Relaxed structures: ZrSeS on ZrSe2

In the stack, the two sheets are strained by up to about 3% to share a cell.

The stack (S7Se21Zr14), relaxed in r2SCAN+rVV10:
42
Lattice="9.9644 0 0 -4.9822 8.6294 0 0 0 23.4941" pbc="T T F"
Se 4.271 0.822 6.987
Se 0.711 2.055 6.986
Se 7.117 3.288 6.987
Se 3.558 4.52 6.987
Se 0 5.753 6.986
Se -3.558 6.985 6.986
Se 2.846 8.218 6.986
Zr 0 0 8.565
Zr 6.406 1.233 8.566
Zr 2.847 2.466 8.566
Zr -0.71 3.698 8.567
Zr 5.693 4.931 8.566
Zr 2.134 6.165 8.567
Zr -1.424 7.396 8.567
Se 2.133 0.414 10.139
Se 8.538 1.641 10.145
Se 4.983 2.877 10.149
Se -2.132 5.344 10.146
Se 4.273 6.572 10.138
Se 1.422 4.109 10.15
Se 0.711 7.807 10.15
S 6.003 0.994 13.498
S -0.398 2.226 13.503
S 3.158 3.455 13.498
S 6.712 4.69 13.502
S 0.309 5.923 13.497
S 3.867 7.159 13.51
S -2.535 8.385 13.509
Zr 0.31 0.171 14.875
Zr 3.869 1.403 14.873
Zr 7.426 2.636 14.872
Zr 1.022 3.868 14.873
Zr 4.581 5.1 14.874
Zr -1.825 6.335 14.873
Zr 1.733 7.566 14.873
Se 8.139 0.581 16.481
Se 1.734 1.815 16.481
Se 5.292 3.046 16.482
Se -1.113 4.279 16.481
Se 2.445 5.511 16.48
Se 6.004 6.745 16.481
Se -0.401 7.977 16.481
